Relaxed point defects in BaSrZnP2 (Cmc21)

Each is one defect in a periodic cell, named by the atoms that it adds and removes. Nearby atoms may have rearranged, and its site needn't be the most stable one. Unless it was free, the lattice is the bulk crystal's, which may come from another functional.

P in place of one Ba atom (Ba9P21Sr10Zn10, charge -1), loosely relaxed in r2SCAN+rVV10:
50
Lattice="-8.3565 0 7.7222 -2.0891 8.6671 -7.7222 -2.0891 -8.6671 -7.7222" pbc="T T T"
Ba -4.237 -0.486 -11.783
Zn -6.294 2.207 -10.689
P -4.189 2.882 -9.799
P -6.409 -1.369 -9.154
Sr -4.163 -3.549 -9.107
Ba -4.234 0.555 -7.673
Ba -8.574 0.615 -7.575
Zn -6.277 -2.136 -6.937
Zn -2.077 -2.096 -6.92
Zn -4.024 6.443 -6.86
Zn -10.524 -2.174 -6.734
P -4.181 -2.868 -6.024
P -8.364 -2.85 -5.959
P -6.218 5.87 -5.891
P -2.067 5.547 -5.827
Sr -2.092 -5.139 -5.331
P -6.283 1.414 -5.272
P -2.097 1.378 -5.284
P -10.394 1.425 -5.185
P -4.259 -7.18 -5.147
Sr -6.267 -4.935 -5.066
Sr -4.214 3.617 -5.117
Sr -8.375 3.707 -5.069
Ba -8.351 -0.551 -3.762
Ba -4.163 -0.568 -3.812
Ba -6.338 8.2 -3.736
Zn -8.376 -6.411 -3.052
Zn -2.037 2.263 -3.07
Zn -10.464 2.126 -2.981
Zn -6.25 2.148 -3.021
P -10.42 -5.642 -2.14
P -8.325 2.896 -2.059
P -4.161 2.907 -2.09
P -6.298 -5.736 -2.022
P -1.982 -1.687 -1.478
P -6.146 -1.358 -1.392
P -10.455 -1.299 -1.431
Sr -8.349 -3.586 -1.251
Sr -4.159 -3.712 -1.155
Sr -6.287 4.982 -1.212
P -8.774 7.411 -1.152
Sr -10.429 4.827 -1.119
P -0.374 -0.399 -0.632
Ba -8.283 0.553 0.109
Ba -3.826 0.569 0.095
Zn -6.215 -2.094 0.858
P -8.347 -2.835 1.758
P -6.203 1.452 2.401
Sr -8.316 3.599 2.576
Ba -8.351 -0.439 3.958

P in place of one Ba atom (Ba9P21Sr10Zn10, charge -3), loosely relaxed in r2SCAN+rVV10:
50
Lattice="-8.3565 0 7.7222 -2.0891 8.6671 -7.7222 -2.0891 -8.6671 -7.7222" pbc="T T T"
Ba -4.2 -0.5 -11.689
Zn -6.29 2.16 -10.677
P -4.176 2.895 -9.806
P -6.266 -1.344 -9.13
Sr -4.142 -3.594 -9.046
Ba -8.612 0.531 -7.614
Ba -4.185 0.581 -7.624
Zn -10.513 -2.184 -6.955
Zn -6.261 -2.112 -6.9
Zn -2.066 -2.104 -6.864
Zn -4.113 6.415 -6.905
P -4.168 -2.861 -5.959
P -8.36 -2.832 -5.936
P -2.08 5.698 -5.932
P -6.228 5.779 -5.921
Sr -2.101 -5.182 -5.331
P -6.258 1.402 -5.276
P -2.042 1.408 -5.266
P -10.383 1.418 -5.177
P -4.23 -7.233 -5.139
Sr -4.123 3.597 -5.057
Sr -6.243 -4.949 -5.03
Sr -8.341 3.673 -5.041
Ba -6.276 8.115 -3.76
Ba -8.323 -0.549 -3.741
Ba -4.068 -0.521 -3.735
Zn -8.356 -6.382 -3.011
Zn -10.438 2.133 -2.975
Zn -6.248 2.171 -3.028
Zn -2.006 1.96 -2.836
P -10.363 -5.534 -2.144
P -4.196 2.94 -2.122
P -6.274 -5.745 -1.98
P -8.324 2.831 -2.022
P -2.117 -1.664 -1.468
P -8.3 7.051 -1.489
P -6.224 -1.392 -1.39
P -10.437 -1.309 -1.38
Sr -4.185 -3.699 -1.212
Sr -8.342 -3.582 -1.221
Sr -10.399 4.908 -1.225
Sr -6.212 4.968 -1.188
P -1.297 0.367 -1.144
Ba -4.049 0.599 0.128
Ba -8.286 0.544 0.172
Zn -6.235 -2.172 0.845
P -8.344 -2.878 1.806
P -6.214 1.498 2.468
Sr -8.37 3.658 2.641
Ba -8.232 -0.486 4.074

P in place of one Ba atom (Ba9P21Sr10Zn10, charge -2, atomic moments summing to 0.5 μB), loosely relaxed in r2SCAN+rVV10:
50
Lattice="-8.3565 0 7.7222 -2.0891 8.6671 -7.7222 -2.0891 -8.6671 -7.7222" pbc="T T T"
Ba -4.187 -0.499 -11.674
Zn -6.279 2.18 -10.685
P -4.165 2.928 -9.814
Sr -4.148 -3.589 -9.053
P -6.272 -1.344 -9.138
Ba -8.586 0.549 -7.619
Ba -4.196 0.595 -7.649
Zn -10.512 -2.156 -6.94
Zn -6.261 -2.115 -6.912
Zn -2.075 -2.098 -6.881
Zn -4.107 6.391 -6.871
P -4.168 -2.866 -5.968
P -8.363 -2.834 -5.953
P -2.073 5.685 -5.929
P -6.226 5.785 -5.905
Sr -2.091 -5.191 -5.353
P -6.246 1.405 -5.258
P -2.039 1.388 -5.261
P -10.374 1.406 -5.183
P -4.249 -7.227 -5.143
Sr -8.341 3.661 -5.051
Sr -6.258 -4.929 -5.024
Sr -4.117 3.59 -5.032
Ba -8.325 -0.548 -3.745
Ba -4.087 -0.52 -3.742
Ba -6.274 8.124 -3.716
Zn -8.364 -6.409 -2.989
Zn -10.437 2.14 -2.988
Zn -6.239 2.148 -3.002
Zn -1.97 1.962 -2.865
P -10.357 -5.546 -2.121
P -4.169 2.915 -2.077
P -6.272 -5.741 -2
P -8.315 2.853 -2.037
P -2.093 -1.667 -1.454
P -8.354 7.121 -1.469
P -6.177 -1.384 -1.379
P -10.424 -1.31 -1.394
Sr -4.191 -3.729 -1.185
Sr -8.331 -3.574 -1.239
Sr -10.374 4.903 -1.213
Sr -6.224 4.999 -1.219
P -1.374 0.313 -1.142
Ba -8.302 0.564 0.139
Ba -4.113 0.622 0.18
Zn -6.231 -2.172 0.849
P -8.342 -2.883 1.78
P -6.219 1.474 2.485
Sr -8.355 3.653 2.64
Ba -8.246 -0.529 3.984

P in place of one Sr atom (Ba10P21Sr9Zn10, charge +1), loosely relaxed in r2SCAN+rVV10:
50
Lattice="-8.3565 0 7.7222 -2.0891 8.6671 -7.7222 -2.0891 -8.6671 -7.7222" pbc="T T T"
Ba -4.158 -0.746 -11.47
Zn -6.45 1.958 -10.552
P -4.181 2.777 -10.274
P -6.292 -1.316 -9.135
Sr -4.145 -3.665 -8.856
Ba -2.099 -8.033 -7.671
Ba -4.154 0.601 -7.665
Ba -8.416 0.548 -7.574
Zn -10.465 -2.186 -6.96
Zn -4.164 6.477 -6.97
Zn -6.242 -2.058 -6.863
Zn -2.084 -2.186 -6.763
P -2.096 5.749 -6.053
P -8.366 -2.832 -5.985
P -6.25 5.768 -6.046
P -4.22 -2.812 -5.906
P -6.364 1.453 -5.272
P -2.096 1.481 -5.319
P -4.004 -7.202 -5.129
P -10.631 1.473 -5.131
Sr -4.204 3.699 -5.09
Sr -8.426 3.752 -5.077
Sr -6.2 -4.884 -5.034
P -2.102 -5.983 -4.81
Ba -4.159 -0.488 -3.81
Ba -6.315 8.017 -3.818
Ba -8.336 -0.636 -3.741
Zn -2.087 2.235 -3.081
Zn -8.347 -6.473 -3.039
Zn -6.264 2.18 -3.032
Zn -10.269 2 -2.851
P -10.445 -5.753 -2.139
P -4.164 2.925 -2.095
P -6.308 -5.753 -1.991
P -8.306 2.909 -2.011
P -6.247 -1.399 -1.458
Sr -4.167 -3.59 -1.39
P -10.443 -1.392 -1.354
P -2.07 -1.347 -1.43
Sr -10.442 5.073 -1.419
P -8.369 7.291 -1.445
Sr -6.221 5.03 -1.221
Sr -8.399 -3.666 -1.132
Ba -8.319 0.527 0.143
Ba -4.157 0.586 0.071
Zn -6.263 -2.137 0.797
P -8.294 -2.782 1.829
P -6.131 1.475 2.456
Sr -8.331 3.681 2.556
Ba -8.367 -0.455 3.922

P in place of one Sr atom (Ba10P21Sr9Zn10, charge -1), relaxed in r2SCAN+rVV10:
50
Lattice="-8.3565 0 7.7222 -2.0891 8.6671 -7.7222 -2.0891 -8.6671 -7.7222" pbc="T T T"
Ba -4.179 -0.687 -11.446
Zn -6.129 2.219 -10.673
P -4.197 2.854 -9.489
P -6.282 -1.451 -9.137
Sr -4.15 -3.767 -8.837
Ba -4.18 0.403 -7.576
Ba -8.366 0.551 -7.648
Zn -6.274 -2.16 -6.883
Zn -10.454 -2.146 -6.948
Zn -4.17 6.536 -6.935
Zn -2.09 -2.305 -6.77
P -8.382 -2.839 -5.953
P -6.262 5.84 -5.964
P -2.096 5.774 -6.014
P -4.242 -2.855 -5.891
P -2.052 -5.927 -5.533
P -6.391 1.429 -5.273
P -2.097 1.405 -5.315
Sr -4.223 3.63 -5.251
P -3.927 -7.148 -5.214
P -10.669 1.481 -5.193
Sr -6.202 -4.92 -5.038
Sr -8.455 3.745 -5.05
Ba -4.21 -0.538 -3.775
Ba -6.189 8.186 -3.762
Ba -8.464 -0.535 -3.722
Zn -8.346 -6.466 -3.099
Zn -6.317 2.179 -3.051
Zn -2.106 2.194 -3.12
Zn -10.615 2.218 -2.94
P -10.448 -5.763 -2.231
P -4.191 2.893 -2.154
P -6.263 -5.792 -2.09
P -8.395 2.892 -2.071
P -6.284 -1.393 -1.454
P -8.331 7.266 -1.469
P -10.455 -1.531 -1.356
P -2.105 -1.364 -1.438
Sr -4.177 -3.618 -1.288
Sr -6.26 5.003 -1.264
Sr -10.473 5.054 -1.331
Sr -8.378 -3.725 -1.14
Ba -10.431 -8.063 -0.042
Ba -4.166 0.588 0.041
Ba -8.389 0.504 0.078
Zn -6.269 -2.102 0.818
P -8.288 -2.793 1.821
P -6.171 1.456 2.392
Sr -8.357 3.661 2.516
Ba -8.337 -0.509 3.928

Ba in place of one P atom (Ba11P19Sr10Zn10, charge +3), loosely relaxed in r2SCAN+rVV10:
50
Lattice="-8.3565 0 7.7222 -2.0891 8.6671 -7.7222 -2.0891 -8.6671 -7.7222" pbc="T T T"
Ba -4.141 -0.563 -11.499
Zn -6.224 2.175 -10.819
P -4.152 2.956 -9.853
P -6.222 -1.342 -9.084
Sr -4.118 -3.616 -8.866
Ba -3.979 0.515 -7.664
Sr -6.213 3.43 -7.688
Ba -2.092 -8.181 -7.586
Ba -8.471 0.485 -7.624
Zn -4.186 6.516 -7.242
Zn -10.424 -2.156 -6.895
Zn -2 -2.11 -6.889
Zn -6.22 -2.067 -6.843
P -6.206 5.878 -6.028
P -2.084 5.883 -6.005
P -8.313 -2.793 -5.921
P -4.105 -2.716 -5.826
P -4.139 -7.215 -5.281
Sr -2.002 -5.061 -5.328
P -10.398 1.44 -5.253
P -6.287 1.716 -5.344
Sr -6.288 -5.021 -5.236
P -2.026 1.596 -5.232
Sr -8.452 3.885 -4.889
Sr -4.052 3.954 -4.848
Ba -4.269 -0.042 -3.94
Ba -8.321 -0.466 -3.767
Ba -6.226 8.122 -3.777
Zn -8.32 -6.464 -2.994
Zn -10.417 2.17 -3.029
Zn -6.282 2.338 -2.999
Zn -1.996 2.262 -2.971
Ba -4.008 -3.098 -2.543
P -6.175 -5.712 -2.103
P -10.381 -5.761 -1.971
P -8.343 2.905 -2.018
P -4.141 2.895 -1.99
P -6.177 -1.226 -1.467
P -10.371 -1.391 -1.419
P -8.414 7.224 -1.447
Sr -8.279 -3.584 -1.295
Sr -6.227 5.063 -1.177
Sr -10.367 4.914 -1.146
Ba -8.283 0.614 0.156
Ba -4.124 0.553 0.178
Zn -6.162 -2.176 0.685
P -8.289 -2.79 1.723
P -6.241 1.446 2.509
Sr -8.294 3.789 2.696
Ba -8.321 -0.487 3.938

Ba in place of one P atom (Ba11P19Sr10Zn10, charge +5), loosely relaxed in r2SCAN+rVV10:
50
Lattice="-8.3565 0 7.7222 -2.0891 8.6671 -7.7222 -2.0891 -8.6671 -7.7222" pbc="T T T"
Ba -3.943 -0.528 -11.382
Zn -6.231 1.945 -10.849
P -4.199 2.942 -9.938
P -6.23 -1.317 -9.128
Sr -4.115 -3.599 -8.946
Ba -3.979 0.517 -7.688
Sr -6.26 3.478 -7.741
Ba -8.431 0.483 -7.644
Zn -6.202 -2.092 -6.898
Zn -1.99 -2.144 -6.891
Zn -10.377 -2.098 -6.835
P -6.122 5.99 -6.154
Zn -4.092 7.173 -5.986
P -8.271 -2.806 -5.918
P -4.111 -2.808 -5.892
P -2.056 5.986 -5.91
Sr -6.284 -5.143 -5.387
Sr -2.01 -5.099 -5.357
P -6.295 1.774 -5.376
P -4.131 -7.627 -5.34
P -10.332 1.508 -5.283
P -2.044 1.617 -5.281
Sr -8.42 3.944 -4.864
Sr -4.055 3.957 -4.882
Ba -4.297 -0.042 -4.026
Ba -8.306 -0.459 -3.762
Ba -6.403 8.062 -3.689
Zn -8.35 -6.463 -3.057
Zn -10.398 2.241 -3.057
Zn -2.011 2.291 -3.024
Zn -6.28 2.352 -3.012
Ba -4.179 -3.235 -2.731
P -6.17 -5.793 -2.251
P -10.392 -5.77 -2.023
P -8.346 2.923 -2.022
P -4.135 2.896 -2.017
P -6.156 -1.271 -1.49
P -10.325 -1.419 -1.39
P -8.531 7.154 -1.4
Sr -8.27 -3.629 -1.298
Sr -6.232 5.049 -1.161
Sr -10.417 4.822 -0.985
Ba -10.278 -8.071 0.132
Ba -8.309 0.603 0.119
Ba -4.23 0.564 0.102
Zn -6.202 -2.107 0.711
P -8.28 -2.816 1.725
P -6.27 1.416 2.451
Sr -8.295 3.804 2.682
Ba -8.342 -0.467 3.856

Ba in place of one P atom (Ba11P19Sr10Zn10, charge +4, atomic moments summing to 0.3 μB), loosely relaxed in r2SCAN+rVV10:
50
Lattice="-8.3565 0 7.7222 -2.0891 8.6671 -7.7222 -2.0891 -8.6671 -7.7222" pbc="T T T"
Ba -4.127 -0.545 -11.473
Zn -6.224 2.146 -10.833
P -4.16 2.975 -9.868
P -6.227 -1.33 -9.092
Sr -4.123 -3.611 -8.878
Ba -3.983 0.52 -7.68
Sr -6.22 3.404 -7.702
Ba -2.06 -8.129 -7.58
Ba -8.46 0.492 -7.63
Zn -10.39 -2.14 -6.904
Zn -6.22 -2.058 -6.855
Zn -2.001 -2.107 -6.898
Zn -4.132 6.505 -6.812
P -6.224 5.888 -6.067
P -2.051 5.879 -5.98
P -8.309 -2.797 -5.921
P -4.11 -2.726 -5.839
P -4.133 -7.249 -5.295
Sr -6.287 -5.037 -5.279
Sr -2.006 -5.045 -5.324
P -10.395 1.457 -5.262
P -6.292 1.722 -5.342
P -2.027 1.594 -5.238
Sr -8.457 3.875 -4.899
Sr -4.055 3.886 -4.841
Ba -4.278 -0.049 -3.961
Ba -8.326 -0.464 -3.777
Ba -6.229 8.118 -3.761
Zn -8.32 -6.467 -3.005
Zn -10.422 2.184 -3.035
Zn -6.29 2.329 -2.989
Zn -1.991 2.269 -2.978
Ba -4.073 -3.134 -2.585
P -6.176 -5.713 -2.137
P -10.38 -5.759 -1.984
P -8.349 2.921 -2.027
P -4.139 2.891 -1.991
P -6.163 -1.207 -1.48
P -10.367 -1.389 -1.423
P -8.45 7.221 -1.44
Sr -8.286 -3.586 -1.311
Sr -6.219 5.062 -1.179
Sr -10.366 4.893 -1.129
Ba -8.292 0.624 0.138
Ba -4.134 0.572 0.167
Zn -6.203 -2.14 0.668
P -8.285 -2.791 1.711
P -6.231 1.434 2.494
Sr -8.274 3.772 2.691
Ba -8.312 -0.472 3.902

Sr in place of one P atom (Ba10P19Sr11Zn10, charge +3), loosely relaxed in r2SCAN+rVV10:
50
Lattice="-8.3565 0 7.7222 -2.0891 8.6671 -7.7222 -2.0891 -8.6671 -7.7222" pbc="T T T"
Ba -4.146 -0.573 -11.512
Zn -6.221 2.193 -10.859
P -4.188 3.028 -9.889
P -6.204 -1.36 -9.07
Sr -4.112 -3.638 -8.853
Ba -3.976 0.553 -7.697
Sr -6.219 3.494 -7.707
Ba -2.086 -8.187 -7.596
Ba -8.467 0.491 -7.636
Zn -4.222 6.469 -7.266
Zn -10.426 -2.159 -6.902
Zn -2.009 -2.105 -6.881
Zn -6.21 -2.074 -6.828
P -6.209 5.876 -5.97
P -2.094 5.876 -6.029
P -8.316 -2.8 -5.927
P -4.103 -2.739 -5.782
P -6.274 1.72 -5.369
P -4.135 -7.227 -5.31
Sr -1.996 -5.064 -5.339
Sr -6.292 -5.047 -5.278
P -10.399 1.429 -5.251
P -2.027 1.569 -5.255
Sr -8.456 3.879 -4.881
Sr -4.042 3.938 -4.858
Ba -4.257 -0.071 -3.935
Ba -8.321 -0.471 -3.762
Ba -6.217 8.138 -3.746
Zn -8.318 -6.467 -3.014
Zn -10.434 2.184 -3.037
Zn -6.282 2.337 -3.019
Zn -1.988 2.252 -2.996
Sr -4.091 -3.185 -2.614
P -6.161 -5.693 -2.138
P -10.379 -5.773 -1.991
P -8.348 2.888 -2.018
P -4.137 2.872 -2.001
P -6.116 -1.339 -1.506
P -8.414 7.223 -1.452
P -10.378 -1.395 -1.416
Sr -8.282 -3.598 -1.307
Sr -10.385 4.931 -1.177
Sr -6.222 5.06 -1.189
Ba -4.116 0.512 0.145
Ba -8.249 0.568 0.134
Zn -6.148 -2.215 0.685
P -8.287 -2.802 1.706
P -6.232 1.425 2.493
Sr -8.303 3.763 2.658
Ba -8.33 -0.503 3.915

Sr in place of one P atom (Ba10P19Sr11Zn10, charge +5), relaxed in r2SCAN+rVV10:
50
Lattice="-8.3565 0 7.7222 -2.0891 8.6671 -7.7222 -2.0891 -8.6671 -7.7222" pbc="T T T"
Ba -3.952 -0.526 -11.38
Zn -6.229 1.985 -10.88
P -4.254 3.069 -9.973
P -6.215 -1.324 -9.097
Sr -4.111 -3.597 -8.937
Sr -6.3 3.626 -7.753
Ba -3.996 0.59 -7.71
Ba -8.403 0.519 -7.625
Zn -6.199 -2.086 -6.87
Zn -1.997 -2.134 -6.889
Zn -10.374 -2.092 -6.828
P -6.15 6 -5.966
P -8.276 -2.804 -5.903
P -4.11 -2.824 -5.87
P -2.061 5.979 -5.909
Zn -4.097 7.16 -5.945
Sr -6.306 -5.18 -5.466
Sr -1.996 -5.099 -5.385
P -6.278 1.811 -5.405
P -4.124 -7.618 -5.35
P -10.329 1.502 -5.261
P -2.038 1.593 -5.289
Sr -4.05 3.944 -4.875
Sr -8.421 3.954 -4.83
Ba -4.31 -0.06 -4.042
Ba -8.277 -0.447 -3.748
Ba -6.383 8.129 -3.628
Zn -8.352 -6.447 -3.084
Zn -10.424 2.272 -3.054
Zn -2.008 2.279 -3.031
Zn -6.274 2.377 -3.031
Sr -4.359 -3.383 -2.91
P -6.172 -5.789 -2.276
P -10.391 -5.77 -2.038
P -8.35 2.901 -2.003
P -4.133 2.874 -2.002
P -6.036 -1.435 -1.506
P -10.321 -1.404 -1.384
P -8.522 7.162 -1.39
Sr -8.261 -3.637 -1.308
Sr -6.234 5.061 -1.164
Sr -10.41 4.84 -0.991
Ba -10.268 -8.068 0.15
Ba -4.211 0.504 0.11
Ba -8.266 0.565 0.106
Zn -6.174 -2.147 0.741
P -8.279 -2.824 1.713
P -6.277 1.392 2.437
Sr -8.294 3.779 2.645
Ba -8.331 -0.483 3.847

Sr in place of one P atom (Ba10P19Sr11Zn10, charge +4, atomic moments summing to 0.3 μB), loosely relaxed in r2SCAN+rVV10:
50
Lattice="-8.3565 0 7.7222 -2.0891 8.6671 -7.7222 -2.0891 -8.6671 -7.7222" pbc="T T T"
Ba -4.131 -0.564 -11.482
Zn -6.225 2.166 -10.865
P -4.206 3.068 -9.906
P -6.214 -1.34 -9.08
Sr -4.12 -3.623 -8.878
Ba -3.987 0.559 -7.708
Sr -6.242 3.497 -7.72
Ba -8.445 0.501 -7.635
Zn -10.384 -2.141 -6.907
Zn -2.004 -2.105 -6.892
Zn -6.209 -2.067 -6.846
Zn -4.14 6.51 -6.77
P -6.221 5.895 -5.978
P -2.046 5.867 -5.987
P -8.306 -2.803 -5.924
P -4.11 -2.752 -5.812
Sr -6.301 -5.079 -5.352
P -6.279 1.732 -5.37
P -4.126 -7.262 -5.316
Sr -1.999 -5.047 -5.341
P -10.394 1.448 -5.258
P -2.021 1.565 -5.26
Sr -8.457 3.872 -4.887
Sr -4.045 3.87 -4.842
Ba -4.27 -0.082 -3.958
Ba -8.316 -0.473 -3.775
Ba -6.222 8.14 -3.734
Zn -8.325 -6.47 -3.039
Zn -10.445 2.201 -3.043
Zn -6.294 2.327 -3.008
Zn -1.987 2.252 -2.997
Sr -4.23 -3.261 -2.732
P -6.177 -5.706 -2.177
P -10.38 -5.77 -2.01
P -8.361 2.904 -2.019
P -4.14 2.863 -1.992
P -6.087 -1.337 -1.523
P -10.368 -1.389 -1.419
P -8.444 7.222 -1.441
Sr -8.288 -3.6 -1.33
Sr -6.217 5.061 -1.193
Sr -10.384 4.919 -1.145
Ba -10.407 -8.131 0.131
Ba -4.115 0.511 0.141
Ba -8.246 0.572 0.112
Zn -6.172 -2.186 0.661
P -8.274 -2.804 1.688
P -6.231 1.403 2.47
Sr -8.276 3.747 2.651
Ba -8.314 -0.497 3.888

Zn in place of one P atom (Ba10P19Sr10Zn11, charge +1, atomic moments summing to 0.7 μB), relaxed in r2SCAN+rVV10:
50
Lattice="-8.3565 0 7.7222 -2.0891 8.6671 -7.7222 -2.0891 -8.6671 -7.7222" pbc="T T T"
Ba -4.183 -0.555 -11.493
Zn -6.273 2.143 -10.735
P -4.179 2.871 -9.791
P -6.302 -1.412 -9.157
Sr -4.172 -3.668 -9.026
Ba -2.058 -7.981 -7.562
Ba -8.382 0.524 -7.608
Ba -4.177 0.543 -7.641
Zn -6.265 -2.182 -6.937
Zn -2.083 -2.152 -6.931
Zn -10.461 -2.15 -6.879
Zn -4.173 6.576 -6.713
P -8.366 -2.876 -5.97
P -4.177 -2.894 -6.005
P -6.263 5.802 -5.917
P -2.094 5.789 -5.916
P -6.278 1.432 -5.301
P -2.075 1.41 -5.295
P -4.176 -7.235 -5.241
P -10.444 1.42 -5.248
Sr -6.263 -4.959 -5.074
Sr -2.095 -4.944 -5.052
Sr -4.169 3.638 -5.091
Sr -8.38 3.67 -5.1
Ba -4.217 -0.536 -3.882
Ba -8.343 -0.56 -3.78
Ba -6.29 8.132 -3.754
Zn -8.367 -6.486 -3.032
Zn -2.087 2.037 -2.987
Zn -10.447 2.134 -3.016
Zn -6.262 2.16 -3.049
P -10.436 -5.77 -2.099
P -6.278 -5.818 -2.063
P -8.349 2.861 -2.091
P -4.19 2.883 -2.101
P -10.417 -1.4 -1.441
P -6.091 -1.427 -1.421
Zn -2.079 -1.338 -1.419
P -8.528 7.236 -1.394
Sr -8.334 -3.648 -1.276
Sr -6.286 5.001 -1.264
Sr -4.194 -3.819 -1.147
Sr -10.418 4.841 -1.144
Ba -8.336 0.546 0.076
Ba -4.198 0.661 0.153
Zn -6.245 -2.147 0.815
P -8.34 -2.882 1.718
P -6.253 1.448 2.443
Sr -8.373 3.662 2.635
Ba -8.313 -0.536 3.852

Zn in place of one P atom (Ba10P19Sr10Zn11, charge -1), loosely relaxed in r2SCAN+rVV10:
50
Lattice="-8.3565 0 7.7222 -2.0891 8.6671 -7.7222 -2.0891 -8.6671 -7.7222" pbc="T T T"
Ba -4.203 -0.524 -11.5
Zn -6.27 2.185 -10.737
P -4.18 2.849 -9.762
P -6.303 -1.426 -9.164
Sr -4.172 -3.704 -9.079
Ba -2.072 -7.994 -7.58
Ba -8.386 0.523 -7.611
Ba -4.177 0.528 -7.625
Zn -6.268 -2.199 -6.952
Zn -2.092 -2.177 -6.956
Zn -10.48 -2.169 -6.849
Zn -4.155 6.692 -6.847
P -8.361 -2.872 -5.957
P -4.185 -2.91 -6.042
P -6.256 5.783 -5.913
P -2.088 5.782 -5.871
P -2.081 1.412 -5.295
P -6.292 1.468 -5.302
P -4.169 -7.167 -5.235
P -10.451 1.431 -5.236
Sr -6.271 -4.952 -5.074
Sr -8.382 3.694 -5.076
Sr -4.144 3.664 -5.06
Sr -2.092 -4.903 -5.017
Ba -4.234 -0.551 -3.902
Ba -8.352 -0.546 -3.787
Ba -6.278 8.131 -3.775
Zn -8.352 -6.479 -3.027
Zn -10.455 2.139 -2.997
Zn -6.27 2.184 -3.041
Zn -2.087 1.727 -2.833
P -10.418 -5.782 -2.1
P -8.372 2.868 -2.07
P -4.206 2.882 -2.104
P -6.263 -5.805 -2.049
P -10.425 -1.41 -1.46
Zn -2.072 -1.206 -1.529
P -6.122 -1.435 -1.431
P -8.5 7.217 -1.382
Sr -8.326 -3.656 -1.287
Sr -4.134 -3.762 -1.153
Sr -6.293 4.991 -1.247
Sr -10.466 4.889 -1.126
Ba -8.336 0.536 0.095
Ba -4.161 0.628 0.136
Zn -6.222 -2.169 0.816
P -8.338 -2.889 1.683
P -6.242 1.457 2.447
Sr -8.408 3.637 2.676
Ba -8.297 -0.562 3.836

Zn in place of one P atom (Ba10P19Sr10Zn11, charge +2, atomic moments summing to 0.4 μB), loosely relaxed in r2SCAN+rVV10:
50
Lattice="-8.3565 0 7.7222 -2.0891 8.6671 -7.7222 -2.0891 -8.6671 -7.7222" pbc="T T T"
Ba -4.174 -0.574 -11.498
Zn -6.269 2.155 -10.76
P -4.184 2.98 -9.839
P -6.29 -1.407 -9.154
Sr -4.172 -3.672 -9.007
Ba -4.177 0.587 -7.673
Ba -8.383 0.517 -7.607
Zn -10.436 -2.159 -6.882
Zn -6.262 -2.154 -6.927
Zn -2.087 -2.139 -6.928
Zn -4.177 6.52 -6.66
P -8.36 -2.87 -5.96
P -4.174 -2.887 -6.005
P -6.271 5.799 -5.895
P -2.086 5.781 -5.915
P -4.182 -7.269 -5.258
P -10.448 1.422 -5.262
P -6.282 1.447 -5.314
P -2.071 1.403 -5.306
Sr -2.105 -4.97 -5.128
Sr -6.259 -4.943 -5.078
Sr -4.168 3.63 -5.074
Sr -8.39 3.672 -5.107
Ba -4.255 -0.525 -3.927
Ba -8.35 -0.56 -3.788
Ba -6.288 8.131 -3.729
Zn -6.259 2.154 -3.052
Zn -8.365 -6.491 -3.025
Zn -2.085 2.076 -3.024
Zn -10.454 2.17 -3.043
P -10.445 -5.808 -2.082
P -6.277 -5.833 -2.077
P -4.18 2.847 -2.082
P -8.345 2.852 -2.106
P -10.419 -1.398 -1.439
P -6.07 -1.431 -1.418
Zn -2.096 -1.283 -1.371
P -8.544 7.222 -1.395
Sr -8.34 -3.658 -1.272
Sr -6.272 4.999 -1.264
Sr -4.264 -3.859 -1.094
Sr -10.356 4.814 -1.111
Ba -8.335 0.548 0.071
Ba -10.385 -8.024 0.192
Ba -4.23 0.651 0.203
Zn -6.255 -2.144 0.818
P -8.346 -2.879 1.72
P -6.254 1.459 2.443
Sr -8.362 3.67 2.641
Ba -8.276 -0.527 3.818

Zn in place of one P atom (Ba10P19Sr10Zn11, charge -2, atomic moments summing to 0.3 μB), relaxed in r2SCAN+rVV10:
50
Lattice="-8.3565 0 7.7222 -2.0891 8.6671 -7.7222 -2.0891 -8.6671 -7.7222" pbc="T T T"
Ba -4.182 -0.515 -11.464
Zn -6.334 2.182 -10.676
Zn -4.162 2.84 -9.772
P -6.268 -1.466 -9.145
Sr -4.17 -3.687 -8.979
Ba -8.325 0.567 -7.652
Ba -2.099 -8.139 -7.632
Ba -4.19 0.493 -7.634
Zn -6.254 -2.184 -6.898
Zn -2.077 -2.21 -6.919
Zn -10.42 -2.143 -6.871
Zn -4.174 6.44 -6.931
P -4.172 -2.887 -5.952
P -8.341 -2.884 -5.935
P -6.275 5.81 -5.937
P -2.063 5.818 -5.926
P -4.185 -7.23 -5.258
P -10.425 1.419 -5.289
P -6.251 1.406 -5.28
P -2.081 1.404 -5.28
Sr -4.185 3.653 -5.169
Sr -6.275 -5.006 -5.089
Sr -2.078 -5.006 -5.087
Sr -8.36 3.668 -5.081
Ba -4.167 -0.569 -3.759
Ba -8.36 -0.528 -3.759
Ba -6.282 8.135 -3.763
Zn -8.419 -6.486 -3.065
Zn -2.089 2.152 -3.055
Zn -10.37 2.207 -2.978
Zn -6.207 2.16 -3.042
P -10.48 -5.812 -2.098
P -6.38 -5.798 -2.11
P -8.242 2.874 -2.104
P -4.142 2.861 -2.102
P -10.449 -1.472 -1.42
P -2.082 -1.476 -1.425
P -6.28 -1.443 -1.424
P -8.335 7.248 -1.398
Sr -8.365 -3.684 -1.254
Sr -4.231 -3.688 -1.236
Sr -10.356 4.979 -1.217
Sr -6.228 4.987 -1.241
Ba -8.382 0.539 0.056
Ba -4.18 0.529 0.079
Zn -6.269 -2.165 0.814
P -8.347 -2.88 1.759
P -6.284 1.432 2.425
Sr -8.377 3.671 2.61
Ba -8.36 -0.575 3.953
